Relaxed crystal structures

InV2O6 (P-1), relaxed in r2SCAN+U:
{"group": "P-1", "cell": {"a": 5.045, "b": 6.643, "c": 7.137, "alpha": 105.61, "beta": 110.63, "gamma": 99.75}, "sites": [["In", "1a", 0, 0, 0], ["In", "1b", 0, 0, 0.5], ["V", "2i", 0.2652, 0.6351, 0.2247], ["V", "2i", 0.2727, 0.6261, 0.7238], ["O", "2i", 0.1616, 0.5759, 0.426], ["O", "2i", 0.1704, 0.5758, 0.9441], ["O", "2i", 0.1771, 0.8845, 0.7637], ["O", "2i", 0.2101, 0.89, 0.275], ["O", "2i", 0.3481, 0.2989, 0.1612], ["O", "2i", 0.3545, 0.3047, 0.6649]]}

Cd(VO)2(PO4)2 (Fdd2), relaxed in r2SCAN+U:
{"group": "Fdd2", "cell": {"a": 11.474, "b": 15.952, "c": 7.174}, "sites": [["Cd", "8a", 0, 0, 0], ["V", "16b", 0.1114, 0.1186, 0.6067], ["P", "16b", 0.0003, 0.2082, 0.9947], ["O", "16b", -0.0005, 0.0824, 0.492], ["O", "16b", 0.012, 0.1496, 0.8272], ["O", "16b", 0.0139, 0.3472, 0.6673], ["O", "16b", 0.1065, 0.2331, 0.4731], ["O", "16b", 0.1098, 0.2646, 0.015]]}
